Relaxed crystal structures

Sc2GeSe5 (R-3m), relaxed in r2SCAN+rVV10:
{"group": "R-3m", "cell": {"a": 3.745, "c": 50.472}, "sites": [["Sc", "6c", 0, 0, 0.1311], ["Ge", "3a", 0, 0, 0], ["Se", "3b", 0, 0, 0.5], ["Se", "6c", 0, 0, 0.23], ["Se", "6c", 0, 0, 0.3045]]}

Sc2GeSe5 (P-1), relaxed in r2SCAN+rVV10:
{"group": "P-1", "cell": {"a": 9.971, "b": 10.834, "c": 7.69, "alpha": 90.68, "beta": 100.79, "gamma": 105.58}, "sites": [["Sc", "2i", 0.3137, 0.7018, 0.4554], ["Sc", "2i", 0.3072, 0.7021, 0.9535], ["Sc", "2i", 0.0965, 0.3909, 0.6435], ["Sc", "2i", 0.1017, 0.9093, 0.1567], ["Ge", "2i", 0.2955, 0.0655, 0.7068], ["Ge", "2i", 0.2902, 0.3301, 0.1869], ["Se", "2i", 0.0846, 0.1526, 0.1553], ["Se", "2i", 0.1105, 0.6622, 0.1612], ["Se", "2i", 0.3053, 0.4532, 0.9362], ["Se", "2i", 0.3102, 0.9519, 0.9663], ["Se", "2i", 0.0911, 0.1421, 0.6367], ["Se", "2i", 0.1111, 0.6435, 0.6512], ["Se", "2i", 0.3053, 0.4495, 0.4529], ["Se", "2i", 0.3096, 0.9511, 0.4512], ["Se", "2i", 0.4908, 0.2452, 0.2419], ["Se", "2i", 0.4918, 0.2533, 0.7514]]}

Sc2GeSe5 (P21/c), relaxed in r2SCAN+rVV10:
{"group": "P2_1/c", "cell": {"a": 10.194, "b": 6.309, "c": 13.36, "beta": 110.1}, "sites": [["Sc", "4e", 0.2985, 0.018, 0.1844], ["Sc", "4e", 0.096, 0.5029, 0.9072], ["Ge", "4e", 0.7035, 0.0789, 0.1383], ["Se", "4e", 0.3036, 0.7601, 0.0227], ["Se", "4e", 0.1038, 0.7618, 0.2327], ["Se", "4e", 0.5198, 0.2422, 0.1799], ["Se", "4e", 0.3107, 0.2884, 0.8704], ["Se", "4e", 0.1044, 0.2683, 0.067]]}

Sc2GeSe5 (Imm2), relaxed in r2SCAN+rVV10:
{"group": "Imm2", "cell": {"a": 3.815, "b": 18.981, "c": 5.411}, "sites": [["Sc", "4d", 0, 0.1952, 0.5], ["Ge", "2b", 0, 0.5, 0.7938], ["Se", "2a", 0, 0, 0.0268], ["Se", "4d", 0, 0.4031, 0.0699], ["Se", "4d", 0, 0.2049, 0.0075]]}

Sc2GeSe5 (Pmm2), relaxed in r2SCAN+rVV10:
{"group": "Pmm2", "cell": {"a": 3.768, "b": 95.665, "c": 5.427}, "sites": [["Ge", "2g", 0, 0.0193, 0.7731], ["Ge", "2g", 0, 0.0579, 0.774], ["Ge", "2g", 0, 0.0965, 0.7766], ["Ge", "2g", 0, 0.135, 0.783], ["Ge", "2g", 0, 0.1735, 0.794], ["Se", "1a", 0, 0, 0.0497], ["Se", "2h", 0.5, 0.0193, 0.5003], ["Se", "2g", 0, 0.0386, 0.0501], ["Se", "2h", 0.5, 0.058, 0.5012], ["Se", "2g", 0, 0.0771, 0.0518], ["Se", "2h", 0.5, 0.0968, 0.5038], ["Se", "2g", 0, 0.1156, 0.0558], ["Se", "2h", 0.5, 0.1358, 0.5102], ["Se", "2g", 0, 0.1541, 0.0643], ["Se", "2h", 0.5, 0.1753, 0.5252], ["Se", "2g", 0, 0.1923, 0.0792], ["Sc", "2h", 0.5, 0.2122, 0.0087], ["Se", "2h", 0.5, 0.2143, 0.5156], ["Sc", "2g", 0, 0.2341, 0.5166], ["Se", "2g", 0, 0.232, 0.0164], ["Se", "2h", 0.5, 0.254, 0.5163], ["Sc", "2g", 0, 0.274, 0.5163], ["Se", "2g", 0, 0.2758, 0.0163], ["Sc", "2h", 0.5, 0.2955, 0.0163], ["Se", "2h", 0.5, 0.2938, 0.5163], ["Se", "2g", 0, 0.3155, 0.0163], ["Sc", "2h", 0.5, 0.3355, 0.0163], ["Se", "2h", 0.5, 0.3373, 0.5163], ["Sc", "2g", 0, 0.357, 0.5163], ["Se", "2g", 0, 0.3553, 0.0163], ["Se", "2h", 0.5, 0.377, 0.5164], ["Sc", "2g", 0, 0.397, 0.5164], ["Se", "2g", 0, 0.3988, 0.0164], ["Sc", "2h", 0.5, 0.4185, 0.0164], ["Se", "2h", 0.5, 0.4168, 0.5164], ["Se", "2g", 0, 0.4385, 0.0165], ["Sc", "2h", 0.5, 0.4585, 0.0165], ["Se", "2h", 0.5, 0.4603, 0.5165], ["Sc", "2g", 0, 0.48, 0.5165], ["Se", "2g", 0, 0.4782, 0.0165], ["Se", "1d", 0.5, 0.5, 0.5165]]}

Sc2GeSe5 (C2/m), relaxed in r2SCAN+rVV10:
{"group": "C2/m", "cell": {"a": 6.649, "b": 18.861, "c": 6.649, "beta": 108.18}, "sites": [["Sc", "4g", 0, 0.3057, 0], ["Sc", "4h", 0, 0.1951, 0.5], ["Ge", "4i", 0.1396, 0, 0.8596], ["Se", "4i", 0.233, 0, 0.2323], ["Se", "8j", 0.2807, 0.0964, 0.7179], ["Se", "8j", 0.2474, 0.2059, 0.248]]}

Sc2GeSe5 (P1), relaxed in r2SCAN+rVV10:
{"group": "P1", "cell": {"a": 6.596, "b": 6.592, "c": 48.117, "alpha": 86.11, "beta": 88.71, "gamma": 71.54}, "sites": [["Sc", "1a", 0, 0, 0], ["Sc", "1a", 0.4627, 0.9877, 0.0408], ["Sc", "1a", -0.0184, 0.4619, 0.0412], ["Sc", "1a", -0.0302, 0.9531, 0.0805], ["Sc", "1a", 0.4734, 0.9302, 0.1204], ["Sc", "1a", -0.0284, 0.9121, 0.1609], ["Sc", "1a", 0.471, 0.4125, 0.1598], ["Sc", "1a", 0.4715, 0.8922, 0.2003], ["Sc", "1a", 0.4709, 0.3727, 0.2401], ["Sc", "1a", 0.4706, 0.8528, 0.2806], ["Sc", "1a", -0.0293, 0.3533, 0.2795], ["Sc", "1a", 0.4704, 0.3333, 0.3199], ["Sc", "1a", -0.03, 0.3139, 0.3598], ["Sc", "1a", -0.03, 0.7944, 0.3992], ["Sc", "1a", 0.4701, 0.2929, 0.4003], ["Sc", "1a", -0.0319, 0.2756, 0.4396], ["Sc", "1a", -0.0281, 0.7517, 0.4796], ["Sc", "1a", 0.4655, 0.7448, 0.5185], ["Sc", "1a", -0.0152, 0.2201, 0.5196], ["Sc", "1a", 0.0045, 0.7159, 0.56], ["Ge", "1a", 0.5673, 0.3643, 0.599], ["Ge", "1a", 0.6047, 0.8164, 0.6406], ["Ge", "1a", 0.1086, 0.7945, 0.6798], ["Ge", "1a", 0.109, 0.2743, 0.7197], ["Ge", "1a", 0.6079, 0.2556, 0.7598], ["Ge", "1a", 0.6076, 0.7358, 0.8002], ["Ge", "1a", 0.1081, 0.715, 0.8402], ["Ge", "1a", 0.1068, 0.1958, 0.8802], ["Ge", "1a", 0.6023, 0.1786, 0.9193], ["Ge", "1a", 0.5655, 0.6855, 0.961], ["Se", "1a", 0.2268, 0.2521, 0.0021], ["Se", "1a", 0.7277, 0.7551, 0.0021], ["Se", "1a", 0.2173, 0.7289, 0.0405], ["Se", "1a", 0.7314, 0.2199, 0.0398], ["Se", "1a", 0.2214, 0.2041, 0.0812], ["Se", "1a", 0.7164, 0.7098, 0.0793], ["Se", "1a", 0.2168, 0.6864, 0.121], ["Se", "1a", 0.726, 0.1778, 0.1211], ["Se", "1a", 0.2261, 0.1575, 0.1604], ["Se", "1a", 0.718, 0.6656, 0.1604], ["Se", "1a", 0.2253, 0.6381, 0.1995], ["Se", "1a", 0.7169, 0.1477, 0.1995], ["Se", "1a", 0.2252, 0.1176, 0.2408], ["Se", "1a", 0.7168, 0.627, 0.2408], ["Se", "1a", 0.2247, 0.5989, 0.28], ["Se", "1a", 0.7166, 0.1071, 0.28], ["Se", "1a", 0.2156, 0.0878, 0.3192], ["Se", "1a", 0.7251, 0.5795, 0.3192], ["Se", "1a", 0.2251, 0.5589, 0.3605], ["Se", "1a", 0.7156, 0.0672, 0.3605], ["Se", "1a", 0.2154, 0.0484, 0.3996], ["Se", "1a", 0.7234, 0.5405, 0.3997], ["Se", "1a", 0.2161, 0.5288, 0.4389], ["Se", "1a", 0.7246, 0.0193, 0.4391], ["Se", "1a", 0.2214, 0.0055, 0.4789], ["Se", "1a", 0.7285, 0.4969, 0.4809], ["Se", "1a", 0.2235, 0.4875, 0.5194], ["Se", "1a", 0.7334, 0.9734, 0.5204], ["Se", "1a", 0.2344, 0.9669, 0.5579], ["Se", "1a", 0.7278, 0.4774, 0.5579], ["Se", "1a", 0.2051, 0.4459, 0.602], ["Se", "1a", 0.7392, 0.9768, 0.601], ["Se", "1a", 0.2265, 0.9519, 0.6391], ["Se", "1a", 0.7467, 0.4408, 0.6378], ["Se", "1a", 0.2318, 0.4146, 0.6781], ["Se", "1a", 0.7276, 0.9286, 0.6811], ["Se", "1a", 0.2385, 0.8927, 0.721], ["Se", "1a", 0.7281, 0.4054, 0.7188], ["Se", "1a", 0.2273, 0.3858, 0.7608], ["Se", "1a", 0.7388, 0.8752, 0.7591], ["Se", "1a", 0.2271, 0.8669, 0.7992], ["Se", "1a", 0.7384, 0.3546, 0.8009], ["Se", "1a", 0.2375, 0.3346, 0.839], ["Se", "1a", 0.7272, 0.845, 0.8412], ["Se", "1a", 0.2302, 0.8143, 0.8819], ["Se", "1a", 0.7259, 0.3312, 0.8789], ["Se", "1a", 0.2241, 0.3132, 0.9209], ["Se", "1a", 0.7453, 0.8003, 0.9222], ["Se", "1a", 0.2033, 0.772, 0.958], ["Se", "1a", 0.7356, 0.2997, 0.959]]}

Sc2GeSe5 (C2/c), relaxed in r2SCAN+rVV10:
{"group": "C2/c", "cell": {"a": 18.589, "b": 8.177, "c": 12.251, "beta": 124.31}, "sites": [["Sc", "8f", 0.5339, 0.7696, 0.45], ["Sc", "8f", 0.1254, 0.3267, 0.8188], ["Ge", "8f", 0.3106, 0.5931, 0.1731], ["Se", "8f", 0.438, 0.4643, 0.3488], ["Se", "8f", 0.3931, 0.8287, 0.1919], ["Se", "8f", 0.197, 0.7116, 0.1762], ["Se", "8f", 0.2947, 0.4289, 0.0047], ["Se", "8f", 0.0384, 0.3894, 0.9286]]}

GeSe2 (Ibam), relaxed in r2SCAN+rVV10:
{"group": "Ibam", "cell": {"a": 9.082, "b": 6.254, "c": 6.135}, "sites": [["Ge", "4a", 0, 0, 0.25], ["Se", "8j", 0.1319, 0.2165, 0]]}

Sc2GeSe5 (P-1), relaxed in r2SCAN+rVV10:
{"group": "P-1", "cell": {"a": 7.772, "b": 7.79, "c": 15.635, "alpha": 82.81, "beta": 83.62, "gamma": 60.12}, "sites": [["Sc", "2i", 0.103, 0.3812, 0.3075], ["Sc", "2i", 0.1116, 0.8599, 0.304], ["Sc", "2i", 0.2588, 0.9832, 0.4965], ["Sc", "2i", 0.3855, 0.139, 0.6954], ["Ge", "2i", 0.0372, 0.2684, 0.8599], ["Ge", "2i", 0.3015, 0.0886, 0.0533], ["Se", "2i", 0.0293, 0.7373, 0.988], ["Se", "2i", 0.0624, 0.8225, 0.6011], ["Se", "2i", 0.0733, 0.3101, 0.5961], ["Se", "2i", 0.2026, 0.4444, 0.7985], ["Se", "2i", 0.2045, 0.9582, 0.8013], ["Se", "2i", 0.2806, 0.5561, 0.1978], ["Se", "2i", 0.2832, 0.0607, 0.2072], ["Se", "2i", 0.4267, 0.6916, 0.3965], ["Se", "2i", 0.4297, 0.1781, 0.3992], ["Se", "2i", 0.499, 0.7679, 0.0031]]}

Sc2GeSe5 (P-1), relaxed in r2SCAN:
{"group": "P-1", "cell": {"a": 7.841, "b": 7.89, "c": 15.701, "alpha": 82.79, "beta": 83.74, "gamma": 60.18}, "sites": [["Sc", "2i", 0.1007, 0.3831, 0.3087], ["Sc", "2i", 0.1099, 0.8613, 0.304], ["Sc", "2i", 0.2588, 0.983, 0.4966], ["Sc", "2i", 0.3873, 0.1376, 0.6954], ["Ge", "2i", 0.04, 0.268, 0.8589], ["Ge", "2i", 0.3032, 0.0881, 0.0535], ["Se", "2i", 0.0236, 0.739, 0.9894], ["Se", "2i", 0.0598, 0.8253, 0.6011], ["Se", "2i", 0.075, 0.3069, 0.597], ["Se", "2i", 0.2032, 0.442, 0.797], ["Se", "2i", 0.2045, 0.9617, 0.801], ["Se", "2i", 0.2744, 0.5586, 0.1993], ["Se", "2i", 0.2805, 0.0632, 0.2073], ["Se", "2i", 0.4236, 0.6972, 0.396], ["Se", "2i", 0.4287, 0.1752, 0.3994], ["Se", "2i", 0.4982, 0.7717, 0.0035]]}
